Relaxed surfaces of ScTlHf2N2 (P63/mmc)

Miller indices refer to the conventional cell with roughly a = 3.2 Å, c = 19.7 Å. A slab's termination, or an adsorbate's site, needn't be the most stable one. Unless it was free, the lattice is the bulk crystal's, which may come from another functional.

A (0001) slab (4 Hf, 4 N, 2 Sc and 2 Tl atoms), relaxed in LDA with the first 5 atoms held:
12
Lattice="3.2197 0 0 -1.6098 2.7883 0 0 0 31.8913" pbc="T T F"
Sc 0 0 12.326
N 1.61 0.929 13.638
Hf 0 1.859 14.739
Tl 0 0 17.152
Hf 0 1.859 19.565
Tl 0 0 7.379
Hf 1.61 0.929 9.904
N 0 1.859 11.025
N 1.61 0.929 20.667
Sc 0 0 21.978
N 0 1.859 23.306
Hf 1.61 0.929 24.4

A (10-10) slab (16 Hf, 16 N, 8 Sc and 8 Tl atoms), relaxed in LDA with the first 24 atoms held:
48
Lattice="3.2197 0 0 0 19.3045 0 0 0 28.9417" pbc="T T F"
N 1.61 1.312 12.147
N 1.61 8.341 12.147
Hf 1.61 12.065 12.147
Hf 1.61 16.892 12.147
Sc 0 0 13.077
Tl 0 4.826 13.077
Sc 0 9.652 13.077
Tl 0 14.478 13.077
Hf 1.61 2.413 14.006
Hf 1.61 7.239 14.006
N 1.61 10.964 14.006
N 1.61 17.993 14.006
N 0 1.312 14.936
N 0 8.341 14.936
Hf 0 12.065 14.936
Hf 0 16.892 14.936
Sc 1.61 0 15.865
Tl 1.61 4.826 15.865
Sc 1.61 9.652 15.865
Tl 1.61 14.478 15.865
Hf 0 2.413 16.794
Hf 0 7.239 16.794
N 0 10.964 16.794
N 0 17.993 16.794
Tl 0 4.826 7.499
Hf 1.61 2.365 8.603
Hf 1.61 7.287 8.603
N 0 1.223 9.333
N 0 8.429 9.333
Tl 1.61 4.826 10.26
Sc 1.61 0.024 10.413
Sc 1.61 9.628 10.413
Hf 0 2.457 11.243
Hf 0 7.195 11.243
N 0 11.02 11.26
N 0 17.937 11.26
N 1.61 1.367 17.682
N 1.61 8.285 17.682
Hf 1.61 12.109 17.699
Hf 1.61 16.848 17.699
Sc 0 9.676 18.528
Sc 0 19.28 18.528
Tl 0 14.478 18.682
N 1.61 10.876 19.609
N 1.61 18.081 19.609
Hf 0 12.018 20.339
Hf 0 16.939 20.339
Tl 1.61 14.478 21.442

A (10-12) slab (16 Hf, 16 N, 8 Sc and 8 Tl atoms), relaxed in LDA:
48
Lattice="3.2197 0 0 0 20.0939 0 0 0 27.9475" pbc="T T F"
Hf 1.61 6.511 7.789
Tl 1.61 3.64 8.376
N 0 7.429 8.706
Hf 0 1.18 9.047
N 1.61 19.992 9.448
Sc 1.61 8.29 10.058
Sc 0 18.552 10.132
Hf 0 5.736 10.232
N 1.61 17.003 10.54
Tl 1.61 13.101 11.053
Hf 0 15.753 11.076
N 0 9.363 11.193
Tl 0 3.059 11.355
N 1.61 6.624 11.443
Hf 1.61 0.536 11.624
Hf 1.61 10.258 12.212
N 0 19.261 12.163
Sc 0 7.634 12.651
Sc 1.61 17.797 12.695
Hf 1.61 5.08 12.949
N 0 16.252 13.126
Hf 1.61 14.913 13.727
N 1.61 8.776 13.81
Tl 0 12.364 13.779
N 0 5.901 14.137
Tl 1.61 2.313 14.168
Hf 0 19.858 14.221
N 1.61 18.519 14.822
Hf 0 9.597 14.998
Sc 1.61 7.042 15.296
Sc 0 16.973 15.252
Hf 0 4.419 15.736
N 1.61 15.51 15.785
Hf 0 14.14 16.323
N 0 8.053 16.505
Tl 1.61 11.617 16.592
N 1.61 5.314 16.755
Tl 0 1.576 16.895
Hf 1.61 19.018 16.871
N 0 17.768 17.407
Hf 1.61 8.941 17.716
Sc 1.61 16.219 17.816
Sc 0 6.387 17.889
N 0 14.778 18.499
Hf 1.61 13.497 18.9
N 1.61 7.248 19.242
Tl 0 11.037 19.572
Hf 0 8.166 20.159

A (10-11) slab (16 Hf, 16 N, 8 Sc and 8 Tl atoms), relaxed in LDA with the first 23 atoms held:
48
Lattice="3.2197 0 0 1.6098 19.5048 0 0 0 28.9135" pbc="T T F"
N 3.22 10.32 12.057
Sc 1.61 18.708 12.329
N 1.61 7.591 12.602
Tl 3.22 3.979 13.019
Hf 1.61 11.277 13.134
N 3.22 17.277 13.062
Hf 1.61 1.458 13.594
Sc 3.22 8.756 13.709
Hf 1.61 16.054 13.824
Hf 1.61 6.235 14.284
N 3.22 0.235 14.357
Tl 3.22 13.532 14.399
N 1.61 9.921 14.817
Sc 3.22 18.309 15.089
N 3.22 7.192 15.362
Tl 1.61 3.581 15.779
N 1.61 16.878 15.822
Hf 3.22 10.878 15.894
Hf 3.22 1.059 16.354
Sc 1.61 8.357 16.469
Hf 3.22 15.655 16.584
Hf 3.22 5.836 17.044
N 3.22 19.341 17.116
Tl 3.22 4.767 7.5
Hf 1.61 2.18 8.249
N 3.219 0.953 8.803
Hf 1.61 7.039 8.941
Sc 3.22 19.112 9.701
N 3.22 8.054 9.817
Tl 1.61 4.373 10.239
N 1.61 17.632 10.342
Hf 3.219 1.882 10.88
Sc 1.61 9.128 11.061
Hf 3.22 16.476 11.081
Tl 1.61 13.877 11.527
N 1.61 0.597 11.614
Hf 3.22 6.581 11.551
Tl 1.609 13.118 17.232
N 3.22 9.498 17.546
Sc 1.61 17.919 17.74
N 1.61 6.745 18.072
Hf 1.61 10.541 18.646
N 3.22 16.562 18.65
Sc 3.22 7.978 19.083
Hf 1.61 15.342 19.206
Tl 3.22 12.912 20.18
N 1.61 9.001 20.329
Hf 3.22 10.052 21.112

A (20-21) slab (32 Hf, 32 N, 16 Sc and 16 Tl atoms), relaxed in LDA with the first 54 atoms held:
96
Lattice="3.2197 0 0 1.6098 38.7096 0 0 0 29.8904" pbc="T T F"
N 1.61 0.973 11.882
Sc 1.61 28.681 12.019
N 3.22 17.678 12.157
N 1.61 7.984 12.388
Hf 3.22 21.393 12.425
Tl 1.61 33.494 12.367
Hf 1.61 11.699 12.657
Sc 1.61 38.308 12.715
Hf 3.22 26.207 12.773
Hf 1.61 16.513 13.004
N 3.22 29.922 13.041
Tl 3.22 4.412 13.062
N 1.61 20.228 13.273
Sc 3.22 9.225 13.41
N 3.22 36.933 13.547
Hf 1.61 1.938 13.815
Tl 3.22 14.039 13.757
N 1.61 27.239 13.779
Hf 1.61 30.953 14.047
Sc 3.22 18.853 14.105
Hf 1.61 6.752 14.163
N 1.61 10.467 14.431
Hf 1.61 35.767 14.395
Tl 3.22 23.666 14.453
N 3.22 0.773 14.663
Sc 3.22 28.48 14.8
N 1.61 17.478 14.938
Tl 3.22 33.293 15.148
N 3.22 7.783 15.169
Hf 1.61 21.192 15.206
Hf 3.22 11.498 15.438
Sc 3.22 38.107 15.496
Hf 1.61 26.006 15.554
Tl 1.61 4.211 15.843
Hf 3.22 16.312 15.785
N 1.61 29.721 15.822
N 3.22 20.027 16.054
Sc 1.61 9.025 16.191
N 1.61 36.732 16.328
Tl 1.61 13.838 16.539
Hf 3.22 1.737 16.596
N 3.22 27.038 16.56
Hf 3.22 30.753 16.828
Hf 3.22 6.551 16.944
Sc 1.61 18.652 16.886
N 3.22 10.266 17.212
Tl 1.61 23.465 17.234
Hf 3.22 35.566 17.176
N 1.61 0.572 17.444
Sc 1.61 28.279 17.581
N 3.22 17.277 17.719
Tl 1.61 33.093 17.929
N 1.61 7.583 17.951
Hf 3.22 20.991 17.987
Tl 3.22 4.825 7.495
Hf 1.61 2.293 8.419
Hf 1.61 7.194 8.776
Tl 3.22 24.048 8.876
N 3.22 1.108 9.064
N 3.22 8.278 9.587
Hf 1.61 21.53 9.794
Hf 1.61 26.413 10.13
Sc 3.22 38.539 10.056
Tl 1.61 4.619 10.252
N 3.22 20.343 10.426
Sc 1.61 9.395 10.751
N 1.61 37.106 10.802
N 3.22 27.524 10.908
Hf 3.22 2.186 11.067
Hf 3.22 6.909 11.403
Sc 1.61 19.056 11.434
Hf 3.22 36.008 11.625
N 3.22 10.72 11.696
Tl 1.61 23.865 11.651
Hf 1.61 11.351 18.194
Sc 1.61 37.906 18.169
Hf 3.22 25.814 18.303
Hf 1.61 16.071 18.54
N 3.22 29.495 18.569
N 1.61 19.885 18.797
Sc 3.22 8.862 18.855
N 3.22 36.617 19.17
N 1.61 26.789 19.279
Tl 3.22 13.642 19.351
Sc 3.22 18.439 19.541
Hf 1.61 30.623 19.586
Hf 1.61 35.433 19.804
N 1.61 10.001 20.027
Sc 3.22 28.086 20.204
N 1.61 17.167 20.534
Hf 3.219 11.078 20.829
Tl 3.218 33.084 20.923
Hf 3.22 15.978 21.181
N 1.61 29.201 21.372
Tl 1.61 13.451 22.109
Hf 3.22 30.307 22.077

A (20-23) slab (32 Hf, 32 N, 16 Sc and 16 Tl atoms), relaxed in LDA with the first 51 atoms held:
96
Lattice="3.2197 0 0 1.6098 39.5048 0 0 0 29.25" pbc="T T F"
Hf 3.22 16.115 11.872
Sc 1.61 38.324 11.928
Hf 1.61 21.028 11.985
Hf 1.61 30.855 12.212
Tl 1.61 13.56 12.269
N 3.22 9.928 12.433
Sc 3.22 28.3 12.61
N 3.22 36.845 12.559
N 3.22 19.755 12.66
N 1.61 7.168 12.786
Tl 3.22 3.536 12.95
Hf 1.61 25.745 13.007
Hf 1.61 35.572 13.234
Hf 1.61 0.981 13.348
Sc 1.61 18.276 13.291
Hf 1.61 10.808 13.575
Tl 3.22 33.017 13.632
N 1.61 29.385 13.796
N 3.22 16.798 13.922
Sc 3.22 8.253 13.972
N 1.61 39.212 14.023
N 3.22 26.625 14.149
Tl 1.61 22.993 14.313
Hf 1.61 5.698 14.37
Hf 1.61 15.525 14.597
Hf 3.22 20.438 14.71
Sc 3.22 37.734 14.653
Hf 3.22 30.265 14.937
Tl 3.22 12.969 14.994
N 1.61 9.338 15.158
Sc 1.61 27.71 15.335
N 1.61 36.255 15.284
N 1.61 19.165 15.385
N 3.22 6.577 15.511
Tl 1.61 2.945 15.675
Hf 3.22 25.155 15.732
Sc 3.22 17.686 16.016
Hf 3.22 34.982 15.959
Hf 3.22 0.39 16.073
Hf 3.22 10.217 16.3
Tl 1.61 32.426 16.357
N 3.22 28.795 16.521
N 1.61 16.207 16.647
Sc 1.61 7.662 16.697
N 3.22 38.622 16.748
N 1.61 26.034 16.874
Tl 3.22 22.403 17.038
Hf 3.22 5.107 17.095
Hf 3.22 14.934 17.322
Hf 1.61 19.847 17.435
Sc 1.61 37.143 17.379
Tl 3.22 4.707 7.498
Hf 1.61 26.923 7.867
Hf 1.61 2.074 8.067
N 3.22 0.811 8.532
Tl 1.61 24.001 8.59
N 3.22 27.918 8.713
Hf 1.61 6.873 9.095
Sc 3.22 38.912 9.335
Hf 3.22 21.505 9.392
N 1.61 20.242 9.869
N 1.61 37.39 9.87
N 3.22 7.824 10.04
Sc 1.61 28.861 10.033
Tl 1.61 4.123 10.203
Hf 3.22 26.262 10.288
Hf 3.22 36.185 10.526
Hf 3.22 1.594 10.669
Sc 3.22 18.844 10.682
Tl 1.61 33.555 10.782
N 1.61 17.32 11.224
N 3.22 29.955 11.16
N 1.61 0.26 11.313
Sc 1.61 8.807 11.356
Tl 3.22 23.598 11.51
N 1.61 27.233 11.452
Hf 3.22 6.233 11.667
Hf 1.61 29.761 17.663
Tl 1.61 12.361 17.798
N 3.22 8.725 17.852
Sc 3.22 27.144 17.931
N 3.22 18.642 18.082
N 3.22 35.73 18.113
N 1.61 5.942 18.184
Sc 1.61 17.118 18.626
Hf 1.61 34.449 18.553
Hf 1.61 9.69 19.021
Sc 3.22 7.102 19.28
N 1.61 28.115 19.252
Tl 3.219 31.99 19.334
N 3.22 15.72 19.438
Hf 1.61 14.455 19.914
Hf 3.22 29.096 20.098
N 1.61 8.039 20.593
Tl 3.221 11.957 20.717
Hf 3.22 9.035 21.446
